Relaxed structures: Cm AlGa3N4(010) [wurtzite (11-20)] on P63mc ZnO(11-20)

1 cell of AlGa3N4(010) on 2 of ZnO(11-20), with [001] along [1-100]; the film is strained by +2.2% and +1.3% in the plane and −0.9% along its normal. The learned potential PET-MAD placed the film on the substrate, for up to three pairs of terminations. DFT then relaxed up to 6 Å on each side of the interface, with the rest of the substrate held and the rest of the film rigid, and the same atoms of each slab alone.

The strained slab of Cm AlGa3N4(010) [wurtzite (11-20)] alone (12 Al, 36 Ga and 48 N atoms), relaxed in r2SCAN+rVV10:
96
Lattice="0 5.5981 0 -10.4037 0 0 0 0 30.24" pbc="T T F"
N -9.561 4.686 6.542
N -4.428 4.659 6.497
N -7.016 0.87 6.555
N -1.827 0.904 6.602
Ga -5.199 0.735 6.731
Ga -0.007 0.717 6.73
Ga -2.616 4.834 6.742
Al -7.795 4.857 6.765
Ga -7.688 1.884 8.031
Al -2.478 1.872 8.048
Ga -10.284 3.708 8.019
Ga -5.097 3.698 8.018
N -9.643 1.879 8.06
N -4.398 1.879 8.059
N -7.072 3.744 8.085
N -1.848 3.664 8.067
N -7.062 0.884 9.648
N -9.614 4.673 9.641
N -4.456 4.664 9.633
Ga -10.307 0.917 9.657
Ga -5.09 0.921 9.659
N -1.885 0.956 9.656
Al -7.691 4.668 9.669
Ga -2.491 4.668 9.662
N -9.655 1.881 11.206
Ga -7.695 1.864 11.205
N -4.408 1.884 11.206
Al -2.487 1.865 11.209
Ga -10.287 3.731 11.202
N -7.082 3.744 11.213
Ga -5.104 3.722 11.2
N -1.855 3.674 11.21
Ga -10.306 0.924 12.769
N -7.065 0.874 12.77
Ga -5.091 0.933 12.769
N -1.882 0.947 12.77
N -9.609 4.686 12.769
Al -7.688 4.659 12.77
N -4.457 4.68 12.769
Ga -2.494 4.662 12.77
N -9.659 1.881 14.335
Ga -7.695 1.863 14.336
N -4.407 1.887 14.335
Al -2.487 1.86 14.335
Ga -10.293 3.732 14.335
N -7.084 3.746 14.335
Ga -5.104 3.723 14.335
N -1.863 3.673 14.336
Ga -10.306 0.924 15.9
N -7.065 0.874 15.902
Ga -5.091 0.933 15.9
N -1.882 0.947 15.901
N -9.609 4.686 15.9
Al -7.688 4.659 15.901
N -4.457 4.68 15.9
Ga -2.494 4.662 15.901
N -9.659 1.881 17.466
Ga -7.695 1.863 17.467
N -4.407 1.887 17.466
Al -2.487 1.86 17.467
Ga -10.293 3.732 17.466
N -7.084 3.746 17.467
Ga -5.104 3.723 17.466
N -1.863 3.673 17.467
Ga -10.306 0.924 19.032
N -7.065 0.874 19.033
Ga -5.091 0.933 19.032
N -1.882 0.947 19.033
N -9.609 4.686 19.032
Al -7.688 4.659 19.033
N -4.457 4.68 19.032
Ga -2.494 4.662 19.033
N -9.662 1.865 20.608
Ga -7.696 1.87 20.572
N -4.415 1.872 20.601
Al -2.491 1.866 20.57
Ga -10.295 3.722 20.571
Ga -5.106 3.715 20.576
N -1.865 3.682 20.595
N -7.09 3.755 20.59
Ga -10.304 0.896 22.219
N -7.057 0.869 22.171
Ga -5.087 0.906 22.218
N -1.872 0.944 22.158
N -9.6 4.674 22.18
Al -7.682 4.676 22.187
N -4.446 4.676 22.179
Ga -2.488 4.683 22.207
Ga -7.818 2.047 23.488
Al -2.595 2.058 23.468
Ga -5.21 3.51 23.501
Ga -0.001 3.528 23.497
N -7.028 3.715 23.64
N -9.629 1.859 23.738
N -4.359 1.885 23.695
N -1.815 3.668 23.686
